Relaxed structures from a DFT study of Al(N(CH3)2)3 adsorbed on Al/Rh-terminated RhAl(110)

They can include metastable forms and reference structures, such as a clean host or a free molecule. Learned potentials proposed many of the starting structures, and made any amorphous part.

A slab (Al57C6H18N3Rh56), relaxed in rev-vdW-DF2 with the first 56 atoms held:
140
Lattice="14.6469 0 0 -4.8823 12.0831 0 0 0 25" pbc="T T F"
Al 3.662 0 6
Al 10.985 0 6
Rh 1.221 0.863 6
Rh 8.544 0.863 6
Al 6.103 1.726 6
Al 13.426 1.726 6
Rh 3.662 2.589 6
Rh 10.985 2.589 6
Al 1.221 3.452 6
Al 8.544 3.452 6
Rh -1.221 4.315 6
Rh 6.103 4.315 6
Al 3.662 5.178 6
Al 10.985 5.178 6
Rh 1.221 6.042 6
Rh 8.544 6.042 6
Al -1.221 6.905 6
Al 6.103 6.905 6
Rh 3.662 7.768 6
Rh 10.985 7.768 6
Al 1.221 8.631 6
Al 8.544 8.631 6
Rh -1.221 9.494 6
Rh 6.103 9.494 6
Al -3.662 10.357 6
Al 3.662 10.357 6
Rh 1.221 11.22 6
Rh 8.544 11.22 6
Al 0 0 8.114
Al 7.323 0 8.114
Rh 4.882 0.863 8.114
Rh 12.206 0.863 8.114
Al 2.441 1.726 8.114
Al 9.765 1.726 8.114
Rh 0 2.589 8.114
Rh 7.323 2.589 8.114
Al 4.882 3.452 8.114
Al 12.206 3.452 8.114
Rh 2.441 4.315 8.114
Rh 9.765 4.315 8.114
Al 0 5.178 8.114
Al 7.323 5.178 8.114
Rh -2.441 6.042 8.114
Rh 4.882 6.042 8.114
Al 2.441 6.905 8.114
Al 9.765 6.905 8.114
Rh 0 7.768 8.114
Rh 7.323 7.768 8.114
Al -2.441 8.631 8.114
Al 4.882 8.631 8.114
Rh 2.441 9.494 8.114
Rh 9.765 9.494 8.114
Al 0 10.357 8.114
Al 7.323 10.357 8.114
Rh -2.441 11.22 8.114
Rh 4.882 11.22 8.114
Al 3.664 -0.001 10.224
Al 10.997 0.003 10.24
Rh 1.214 0.863 10.183
Rh 8.548 0.864 10.184
Al 6.107 1.726 10.24
Al 13.432 1.716 10.245
Rh 3.666 2.591 10.182
Rh 10.982 2.599 10.177
Al 1.218 3.446 10.24
Al 8.547 3.453 10.242
Rh -1.217 4.31 10.173
Rh 6.101 4.316 10.186
Al 3.658 5.178 10.239
Al 10.989 5.19 10.238
Rh 1.219 6.038 10.18
Rh 8.538 6.042 10.189
Al -1.231 6.911 10.243
Al 6.099 6.904 10.247
Rh 3.658 7.766 10.186
Rh 10.986 7.776 10.171
Al 1.212 8.627 10.242
Al 8.523 8.618 10.206
Rh -1.222 9.486 10.182
Rh 6.1 9.49 10.189
Al -3.649 10.366 10.229
Al 3.662 10.358 10.242
Rh 1.226 11.22 10.184
Rh 8.552 11.22 10.171
Rh 4.883 0.859 12.239
Rh 12.224 0.868 12.239
Rh -0.001 2.566 12.248
Rh 7.327 2.587 12.248
Rh 2.439 4.315 12.246
Rh 9.768 4.327 12.245
Rh 4.872 6.039 12.248
Rh -2.434 6.056 12.237
Rh -0.028 7.768 12.248
Rh 2.439 9.492 12.247
Rh 9.758 9.492 12.211
Rh -2.441 11.217 12.207
Rh 4.894 11.221 12.244
Rh 7.33 7.774 12.252
Al 2.425 1.717 12.374
Al 9.783 1.731 12.411
Al 4.879 3.443 12.415
Al 12.212 3.465 12.401
Al -0.005 5.162 12.405
Al 7.328 5.178 12.405
Al 2.413 6.906 12.413
Al 9.797 6.938 12.389
Al 4.881 8.638 12.406
Al -0.015 10.339 12.379
Al 7.365 10.38 12.394
Al 2.447 12.08 12.418
Al -2.481 8.635 12.859
Al 9.76 12.048 12.854
H 7.588 7.975 14.623
Al 10.063 9.713 14.636
N -2.771 8.881 14.872
N -4.728 11.701 14.867
H 2.205 0.186 14.951
H -1.497 10.583 14.998
H 10.925 6.986 15.15
H 7.814 11.5 15.178
H 13.341 1.061 15.443
H 1.065 1.46 15.44
H -1.96 6.988 15.429
C 1.262 0.373 15.487
H -0.733 9.051 15.476
C -1.674 9.63 15.517
C -2.888 7.572 15.562
C 8.668 12.068 15.576
C 7.8 8.127 15.704
N 8.964 8.955 15.886
H 7.922 7.117 16.154
H 6.886 8.576 16.152
H 1.392 0.092 16.548
H -3.07 7.713 16.641
H -1.904 9.838 16.578
H 8.751 11.852 16.655
C 9.254 9.162 17.29
H 10.151 9.791 17.426
H 9.44 8.205 17.825
H 8.417 9.664 17.821

A slab (Al57C6H18N3Rh56), relaxed in rev-vdW-DF2 with the first 56 atoms held:
140
Lattice="14.6469 0 0 -4.8823 12.0831 0 0 0 25" pbc="T T F"
Al 3.662 0 6
Al 10.985 0 6
Rh 1.221 0.863 6
Rh 8.544 0.863 6
Al 6.103 1.726 6
Al 13.426 1.726 6
Rh 3.662 2.589 6
Rh 10.985 2.589 6
Al 1.221 3.452 6
Al 8.544 3.452 6
Rh -1.221 4.315 6
Rh 6.103 4.315 6
Al 3.662 5.178 6
Al 10.985 5.178 6
Rh 1.221 6.042 6
Rh 8.544 6.042 6
Al -1.221 6.905 6
Al 6.103 6.905 6
Rh 3.662 7.768 6
Rh 10.985 7.768 6
Al 1.221 8.631 6
Al 8.544 8.631 6
Rh -1.221 9.494 6
Rh 6.103 9.494 6
Al -3.662 10.357 6
Al 3.662 10.357 6
Rh 1.221 11.22 6
Rh 8.544 11.22 6
Al 0 0 8.114
Al 7.323 0 8.114
Rh 4.882 0.863 8.114
Rh 12.206 0.863 8.114
Al 2.441 1.726 8.114
Al 9.765 1.726 8.114
Rh 0 2.589 8.114
Rh 7.323 2.589 8.114
Al 4.882 3.452 8.114
Al 12.206 3.452 8.114
Rh 2.441 4.315 8.114
Rh 9.765 4.315 8.114
Al 0 5.178 8.114
Al 7.323 5.178 8.114
Rh -2.441 6.042 8.114
Rh 4.882 6.042 8.114
Al 2.441 6.905 8.114
Al 9.765 6.905 8.114
Rh 0 7.768 8.114
Rh 7.323 7.768 8.114
Al -2.441 8.631 8.114
Al 4.882 8.631 8.114
Rh 2.441 9.494 8.114
Rh 9.765 9.494 8.114
Al 0 10.357 8.114
Al 7.323 10.357 8.114
Rh -2.441 11.22 8.114
Rh 4.882 11.22 8.114
Al 3.659 0.013 10.241
Al 10.983 -0.001 10.23
Rh 1.226 0.857 10.204
Rh 8.545 0.863 10.181
Al 6.105 1.726 10.232
Al 13.437 1.718 10.238
Rh 3.659 2.583 10.205
Rh 10.985 2.593 10.175
Al 1.226 3.439 10.238
Al 8.55 3.453 10.236
Rh -1.226 4.324 10.171
Rh 6.11 4.318 10.178
Al 3.665 5.18 10.229
Al 10.988 5.181 10.24
Rh 1.221 6.039 10.171
Rh 8.545 6.042 10.182
Al -1.219 6.909 10.237
Al 6.101 6.904 10.235
Rh 3.66 7.767 10.181
Rh 10.989 7.765 10.179
Al 1.215 8.629 10.238
Al 8.542 8.631 10.232
Rh -1.225 9.501 10.168
Rh 6.097 9.491 10.18
Al -3.673 10.365 10.242
Al 3.656 10.354 10.24
Rh 1.22 11.216 10.178
Rh 8.551 11.221 10.206
Rh 4.905 0.846 12.231
Rh 12.19 0.863 12.227
Rh 0.003 2.584 12.222
Rh 7.334 2.592 12.236
Rh 2.449 4.33 12.226
Rh 9.768 4.313 12.246
Rh 4.884 6.049 12.242
Rh -2.436 6.05 12.247
Rh 0.004 7.762 12.239
Rh 7.317 7.763 12.237
Rh 2.428 9.492 12.245
Rh 9.774 9.465 12.231
Rh 4.875 11.218 12.243
Rh -2.437 11.219 12.276
Al 9.77 1.724 12.418
Al 4.889 3.468 12.36
Al 12.213 3.455 12.391
Al 0.002 5.173 12.387
Al 7.325 5.178 12.418
Al 2.442 6.904 12.418
Al 9.771 6.891 12.402
Al 4.871 8.632 12.422
Al -2.419 8.658 12.415
Al -0.033 10.346 12.427
Al 7.308 10.358 12.363
Al 2.447 12.073 12.405
Al 2.455 1.747 12.724
Al 9.738 12.078 12.733
H 9.908 9.712 14.639
H 4.638 0.874 14.681
Al -2.847 11.82 14.682
N 2.634 1.628 14.759
N 9.81 11.85 14.751
H -0.616 1.76 15.103
H 4.503 2.617 15.073
H 0.936 2.879 15.053
H -1.425 9.214 15.115
H 8.31 10.369 15.113
C 4.037 1.626 15.23
C 9.401 10.508 15.223
H 2.494 3.658 15.361
H 12.838 0.508 15.473
C 13.913 0.756 15.526
C 1.932 2.713 15.478
C -1.588 9.595 16.136
N -2.191 10.907 16.111
H 4.095 1.383 16.305
H 9.669 10.363 16.285
H 14.214 0.766 16.589
H 1.841 2.497 16.557
H -0.601 9.603 16.644
H -2.22 8.852 16.672
H 2.038 0.35 17.424
C -2.376 11.435 17.448
H -1.413 11.535 17.994
H -3.026 10.782 18.07

A slab (Al57C6H18N3Rh56), relaxed in rev-vdW-DF2 with the first 56 atoms held:
140
Lattice="14.6469 0 0 -4.8823 12.0831 0 0 0 25" pbc="T T F"
Al 3.662 0 6
Al 10.985 0 6
Rh 1.221 0.863 6
Rh 8.544 0.863 6
Al 6.103 1.726 6
Al 13.426 1.726 6
Rh 3.662 2.589 6
Rh 10.985 2.589 6
Al 1.221 3.452 6
Al 8.544 3.452 6
Rh -1.221 4.315 6
Rh 6.103 4.315 6
Al 3.662 5.178 6
Al 10.985 5.178 6
Rh 1.221 6.042 6
Rh 8.544 6.042 6
Al -1.221 6.905 6
Al 6.103 6.905 6
Rh 3.662 7.768 6
Rh 10.985 7.768 6
Al 1.221 8.631 6
Al 8.544 8.631 6
Rh -1.221 9.494 6
Rh 6.103 9.494 6
Al -3.662 10.357 6
Al 3.662 10.357 6
Rh 1.221 11.22 6
Rh 8.544 11.22 6
Al 0 0 8.114
Al 7.323 0 8.114
Rh 4.882 0.863 8.114
Rh 12.206 0.863 8.114
Al 2.441 1.726 8.114
Al 9.765 1.726 8.114
Rh 0 2.589 8.114
Rh 7.323 2.589 8.114
Al 4.882 3.452 8.114
Al 12.206 3.452 8.114
Rh 2.441 4.315 8.114
Rh 9.765 4.315 8.114
Al 0 5.178 8.114
Al 7.323 5.178 8.114
Rh -2.441 6.042 8.114
Rh 4.882 6.042 8.114
Al 2.441 6.905 8.114
Al 9.765 6.905 8.114
Rh 0 7.768 8.114
Rh 7.323 7.768 8.114
Al -2.441 8.631 8.114
Al 4.882 8.631 8.114
Rh 2.441 9.494 8.114
Rh 9.765 9.494 8.114
Al 0 10.357 8.114
Al 7.323 10.357 8.114
Rh -2.441 11.22 8.114
Rh 4.882 11.22 8.114
Rh 8.554 0.82 10.228
Rh 1.217 0.864 10.178
Al 6.104 1.721 10.235
Al 13.429 1.73 10.237
Rh 3.65 2.602 10.166
Rh 10.989 2.586 10.181
Al 8.548 3.449 10.228
Al 1.219 3.457 10.24
Rh -1.221 4.319 10.182
Rh 6.1 4.317 10.17
Al 3.658 5.182 10.234
Al 10.988 5.181 10.241
Rh 1.219 6.046 10.181
Rh 8.55 6.034 10.177
Al -1.217 6.908 10.241
Al 6.104 6.897 10.23
Rh 3.653 7.772 10.168
Rh 10.988 7.771 10.183
Al 1.223 8.634 10.237
Al 8.549 8.626 10.232
Rh -1.22 9.492 10.18
Rh 6.088 9.512 10.189
Al -3.66 10.359 10.238
Rh 1.233 11.218 10.2
Rh 8.544 11.225 10.176
Al -1.226 12.08 10.218
Al 3.668 10.37 10.299
Al 6.093 12.08 10.271
Rh 4.83 0.885 12.203
Rh 12.225 0.873 12.247
Rh -0.002 2.596 12.245
Rh 7.321 2.609 12.216
Rh 2.438 4.327 12.245
Rh 9.768 4.318 12.245
Rh 4.88 6.028 12.236
Rh -2.437 6.052 12.245
Rh 0.018 7.776 12.245
Rh 7.325 7.764 12.222
Rh 9.77 9.495 12.242
Rh -2.435 11.222 12.237
Al 4.87 8.581 12.34
Rh 2.486 9.515 12.316
Al 7.354 10.35 12.335
Al 0.022 0.004 12.419
Al 2.421 1.74 12.416
Al 9.754 1.731 12.354
Al 4.873 3.455 12.397
Al 12.207 3.468 12.417
Al 0.006 5.182 12.418
Al 7.325 5.183 12.413
Al 2.451 6.918 12.426
Al 9.766 6.904 12.419
Al -2.432 8.643 12.42
Al 0.015 10.353 12.376
Rh 4.915 11.209 12.448
Al 7.202 0.056 12.716
Al 3.305 10.398 14.614
N 5.171 10.887 14.731
N 2.221 12.039 14.747
H 7.027 9.805 14.849
H 8.345 1.685 14.939
H 5.566 8.782 14.855
H 0.584 10.666 14.94
H 1.5 8.064 15.039
H 11.688 0.122 15.088
H 5.024 0.31 15.1
H 10.102 0.911 15.076
C 5.976 9.746 15.198
C 0.917 11.641 15.332
C 10.627 0 15.373
C 7.52 1.182 15.459
H 6.68 1.899 15.486
C 2.036 8.138 15.999
N 2.893 9.301 16.018
H 2.599 7.188 16.138
H 5.998 9.724 16.302
H 1.009 11.536 16.427
H 7.822 0.963 16.499
H 5.698 11.988 16.477
H 1.278 8.185 16.809
C 3.477 9.513 17.326
H 4.068 10.443 17.355
H 4.143 8.681 17.64
H 2.691 9.601 18.104

A slab (Al57C6H18N3Rh56), relaxed in rev-vdW-DF2 with the first 56 atoms held:
140
Lattice="14.6469 0 0 -4.8823 12.0831 0 0 0 25" pbc="T T F"
Al 3.662 0 6
Al 10.985 0 6
Rh 1.221 0.863 6
Rh 8.544 0.863 6
Al 6.103 1.726 6
Al 13.426 1.726 6
Rh 3.662 2.589 6
Rh 10.985 2.589 6
Al 1.221 3.452 6
Al 8.544 3.452 6
Rh -1.221 4.315 6
Rh 6.103 4.315 6
Al 3.662 5.178 6
Al 10.985 5.178 6
Rh 1.221 6.042 6
Rh 8.544 6.042 6
Al -1.221 6.905 6
Al 6.103 6.905 6
Rh 3.662 7.768 6
Rh 10.985 7.768 6
Al 1.221 8.631 6
Al 8.544 8.631 6
Rh -1.221 9.494 6
Rh 6.103 9.494 6
Al -3.662 10.357 6
Al 3.662 10.357 6
Rh 1.221 11.22 6
Rh 8.544 11.22 6
Al 0 0 8.114
Al 7.323 0 8.114
Rh 4.882 0.863 8.114
Rh 12.206 0.863 8.114
Al 2.441 1.726 8.114
Al 9.765 1.726 8.114
Rh 0 2.589 8.114
Rh 7.323 2.589 8.114
Al 4.882 3.452 8.114
Al 12.206 3.452 8.114
Rh 2.441 4.315 8.114
Rh 9.765 4.315 8.114
Al 0 5.178 8.114
Al 7.323 5.178 8.114
Rh -2.441 6.042 8.114
Rh 4.882 6.042 8.114
Al 2.441 6.905 8.114
Al 9.765 6.905 8.114
Rh 0 7.768 8.114
Rh 7.323 7.768 8.114
Al -2.441 8.631 8.114
Al 4.882 8.631 8.114
Rh 2.441 9.494 8.114
Rh 9.765 9.494 8.114
Al 0 10.357 8.114
Al 7.323 10.357 8.114
Rh -2.441 11.22 8.114
Rh 4.882 11.22 8.114
Al 3.664 0.007 10.238
Rh 1.222 0.861 10.179
Rh 8.543 0.866 10.178
Al 6.105 1.732 10.239
Al 13.424 1.722 10.235
Rh 3.667 2.589 10.177
Rh 10.981 2.592 10.175
Al 1.225 3.446 10.231
Al 8.541 3.453 10.239
Rh -1.244 4.346 10.195
Rh 6.104 4.321 10.18
Al 3.668 5.176 10.232
Rh 8.547 6.04 10.177
Rh 1.2 6.073 10.195
Al 6.104 6.906 10.238
Rh 11.008 7.729 10.198
Rh 3.661 7.772 10.172
Al 8.535 8.633 10.23
Rh -1.193 9.459 10.21
Rh 6.099 9.493 10.178
Al -3.668 10.363 10.23
Al 3.664 10.362 10.236
Rh 1.223 11.221 10.177
Rh 8.535 11.225 10.175
Al 6.097 12.081 10.239
Al 10.988 5.18 10.271
Al -1.217 6.903 10.322
Al 1.221 8.633 10.264
Rh 4.887 0.879 12.246
Rh 12.193 0.859 12.246
Rh -0.006 2.587 12.231
Rh 7.322 2.598 12.246
Rh 2.444 4.323 12.226
Rh 9.755 4.314 12.249
Rh 4.885 6.047 12.244
Rh 7.317 7.772 12.245
Rh 2.453 9.504 12.243
Rh 9.737 9.501 12.221
Rh -2.444 11.239 12.239
Rh 4.877 11.22 12.245
Al 0.02 5.144 12.311
Al 2.483 6.903 12.34
Al -2.498 8.678 12.294
Al 7.328 0.021 12.424
Al 14.63 0.007 12.408
Al 2.443 1.745 12.418
Al 9.751 1.716 12.422
Al 12.197 3.414 12.356
Al 4.885 3.462 12.43
Al 7.311 5.184 12.425
Al 9.723 6.923 12.371
Al 4.894 8.637 12.422
Al 0.009 10.408 12.369
Al 7.307 10.359 12.431
Rh 12.19 6.042 12.482
Rh 0.014 7.805 12.482
Al -1.514 7.492 14.605
H -2.475 10.471 14.553
H 0.968 5.506 14.818
N 12.23 5.827 14.782
N 0.377 7.563 14.768
H -0.785 4.448 14.903
H 10.245 5.071 14.985
H 1.885 9.05 15.048
H 2.284 6.655 15.1
H 10.39 6.858 15.096
H 0.206 9.66 15.145
H 12.263 3.727 15.154
C -1.775 4.631 15.341
C 1.207 6.471 15.285
C 10.87 5.903 15.356
C 0.861 8.814 15.392
C -2.628 10.107 15.59
N -2.271 8.716 15.72
H -3.696 10.294 15.833
H -2.017 10.754 16.257
H -1.664 4.732 16.439
H 1.072 6.378 16.38
H 10.917 5.835 16.46
H 0.876 8.703 16.494
C -2.38 8.288 17.106
H -2.03 7.25 17.239
H 11.224 8.336 17.483
H -1.765 8.928 17.775
